Relaxed crystal structures

Nb3SBr7 (P3m1), relaxed in r2SCAN+rVV10:
{"group": "P3m1", "cell": {"a": 7.114, "c": 6.32}, "sites": [["Nb", "3d", 0.1347, -0.1347, 0.5], ["S", "1a", 0, 0, 0.7729], ["Br", "3d", 0.5017, 0.4983, 0.7283], ["Br", "3d", -0.1692, 0.1692, 0.2325], ["Br", "1b", "1/3", "2/3", 0.2775]]}

NbSBr (R3m), relaxed in r2SCAN+rVV10:
{"group": "R3m", "cell": {"a": 7.15, "c": 18.165}, "sites": [["Nb", "3a", 0, 0, 0.111], ["Nb", "9b", 0.1298, -0.1298, -0.0319], ["S", "3a", 0, 0, -0.1312], ["S", "9b", -0.1699, 0.1699, 0.0508], ["Br", "3a", 0, 0, 0.3739], ["Br", "9b", 0.4994, -0.4994, -0.1188]]}

Zr2SBr2 (R3m), relaxed in r2SCAN+rVV10:
{"group": "R3m", "cell": {"a": 3.506, "c": 30.899}, "sites": [["S", "3a", 0, 0, 0], ["Zr", "3a", 0, 0, 0.3876], ["Zr", "3a", 0, 0, 0.279], ["Br", "3a", 0, 0, 0.1144], ["Br", "3a", 0, 0, 0.8856]]}

Zr2SBr2 (R-3m), relaxed in r2SCAN+rVV10:
{"group": "R-3m", "cell": {"a": 3.503, "c": 30.976}, "sites": [["S", "3a", 0, 0, 0], ["Zr", "6c", 0, 0, 0.2788], ["Br", "6c", 0, 0, 0.1144]]}

NbSBr (P21/m), relaxed in r2SCAN+rVV10:
{"group": "P2_1/m", "cell": {"a": 6.189, "b": 3.468, "c": 6.166, "beta": 88.93}, "sites": [["Nb", "2e", 0.1833, 0.25, 0.0132], ["S", "2e", 0.0849, 0.75, 0.271], ["Br", "2e", 0.5802, 0.25, 0.2368]]}

Al2Ti3S6Br6 (P-31m), relaxed in r2SCAN+rVV10:
{"group": "P-31m", "cell": {"a": 6.072, "c": 12.001}, "sites": [["Ti", "1a", 0, 0, 0], ["Ti", "2c", "1/3", "2/3", 0], ["S", "6k", 0.3332, 0, 0.1139], ["Al", "2d", "1/3", "2/3", 0.5], ["Br", "6k", 0.3431, 0, 0.6216]]}

Y4GeS2Br4 (P-3m1), relaxed in r2SCAN:
{"group": "P-3m1", "cell": {"a": 4.25, "c": 20.78}, "sites": [["Ge", "1a", 0, 0, 0], ["Y", "2d", "1/3", "2/3", 0.0749], ["Br", "2d", "2/3", "1/3", 0.1572], ["Br", "2c", 0, 0, 0.3194], ["Y", "2d", "2/3", "1/3", 0.4052], ["S", "2d", "1/3", "2/3", 0.45]]}

ZrSBr (Pmmn), relaxed in r2SCAN:
{"group": "Pmmn", "origin": 2, "cell": {"a": 3.748, "b": 5.076, "c": 8.06}, "sites": [["Zr", "2a", 0.25, 0.25, 0.0992], ["S", "2b", 0.25, 0.75, 0.1218], ["Br", "2b", 0.25, 0.75, 0.6526]]}

Ti3Se2S2Br4 (P2/m), relaxed in r2SCAN:
{"group": "P2/m", "cell": {"a": 12.751, "b": 3.56, "c": 6.267, "beta": 88.53}, "sites": [["Ti", "1a", 0, 0, 0], ["Ti", "2n", 0.2435, 0.5, -0.0294], ["Se", "2n", 0.0791, 0.5, 0.2368], ["S", "2m", -0.1618, 0, 0.2185], ["Br", "2m", 0.3192, 0, 0.229], ["Br", "2n", -0.3969, 0.5, 0.252]]}

Ti3Se3SBr4 (Pm), relaxed in r2SCAN+rVV10:
{"group": "Pm", "cell": {"a": 12.572, "b": 3.563, "c": 6.046, "beta": 89.33}, "sites": [["Ti", "1a", 0, 0, 0], ["Ti", "1b", 0.2435, 0.5, -0.0283], ["Ti", "1b", -0.2534, 0.5, 0.0319], ["Se", "1b", 0.0809, 0.5, 0.2471], ["Se", "1b", -0.0857, 0.5, -0.2377], ["S", "1a", 0.1606, 0, -0.2274], ["Se", "1a", -0.1647, 0, 0.2574], ["Br", "1a", 0.3216, 0, 0.2382], ["Br", "1a", -0.3289, 0, -0.2348], ["Br", "1b", 0.3993, 0.5, -0.254], ["Br", "1b", -0.4098, 0.5, 0.2556]]}

Zr3Te2S2Br4 (P2/m), relaxed in r2SCAN:
{"group": "P2/m", "cell": {"a": 13.222, "b": 3.85, "c": 6.754, "beta": 91.69}, "sites": [["Zr", "1a", 0, 0, 0], ["Zr", "2n", 0.2541, 0.5, -0.0595], ["Te", "2n", 0.0993, 0.5, 0.2578], ["S", "2m", -0.1575, 0, 0.2207], ["Br", "2m", 0.3501, 0, 0.1673], ["Br", "2n", -0.3891, 0.5, 0.312]]}

Hf3Te2S2Br4 (P2/m), relaxed in r2SCAN:
{"group": "P2/m", "cell": {"a": 13.053, "b": 3.821, "c": 6.808, "beta": 92.07}, "sites": [["Hf", "1a", 0, 0, 0], ["Hf", "2n", 0.2533, 0.5, -0.0676], ["Te", "2n", 0.1028, 0.5, 0.2503], ["S", "2m", -0.1544, 0, 0.2237], ["Br", "2m", 0.3542, 0, 0.1496], ["Br", "2n", -0.3846, 0.5, 0.3234]]}

Hf3Te2S2Br4 (P2/m), relaxed in r2SCAN+rVV10:
{"group": "P2/m", "cell": {"a": 12.801, "b": 3.801, "c": 6.553, "beta": 92.72}, "sites": [["Hf", "1a", 0, 0, 0], ["Hf", "2n", 0.2567, 0.5, -0.0631], ["Te", "2n", 0.1044, 0.5, 0.2633], ["S", "2m", -0.1563, 0, 0.2297], ["Br", "2m", 0.3601, 0, 0.1629], ["Br", "2n", -0.3899, 0.5, 0.3271]]}

Hf3Te2S2Br4 (C2/m), relaxed in r2SCAN+rVV10:
{"group": "C2/m", "cell": {"a": 25.582, "b": 3.8, "c": 6.595, "beta": 88.94}, "sites": [["Hf", "2a", 0, 0, 0], ["Hf", "4i", 0.1276, 0.5, -0.11], ["Te", "4i", 0.0541, 0.5, 0.2424], ["S", "4i", -0.0763, 0, 0.2564], ["Br", "4i", 0.1812, 0, 0.0953], ["Br", "4i", 0.1916, 0.5, -0.3974]]}

Hf3Te2S2Br4 (P2/m), relaxed in r2SCAN+rVV10:
{"group": "P2/m", "cell": {"a": 12.967, "b": 3.806, "c": 6.449, "beta": 92.26}, "sites": [["Hf", "1a", 0, 0, 0], ["Hf", "2n", 0.254, 0.5, -0.0573], ["S", "2n", 0.0995, 0.5, 0.1824], ["Te", "2m", -0.1491, 0, 0.3202], ["Br", "2m", 0.3339, 0, 0.1964], ["Br", "2n", -0.4091, 0.5, 0.2748]]}
